Relaxed crystal structures

AgHg2BSe4 (I-4), relaxed in r2SCAN+rVV10:
{"group": "I-4", "cell": {"a": 5.777, "c": 11.376}, "sites": [["Ag", "2a", 0, 0, 0], ["Hg", "2b", 0, 0, 0.5], ["Hg", "2c", 0, 0.5, 0.25], ["B", "2d", 0, 0.5, 0.75], ["Se", "8g", 0.1994, 0.2916, 0.8583]]}

CsAgS3 (C2/c), relaxed in r2SCAN+rVV10:
{"group": "C2/c", "cell": {"a": 6.061, "b": 13.091, "c": 7.516, "beta": 114.44}, "sites": [["Cs", "4e", 0, 0.1565, 0.25], ["Ag", "4e", 0, 0.4464, 0.25], ["S", "4e", 0, 0.8177, 0.25], ["S", "8f", 0.2217, 0.4111, 0.0587]]}
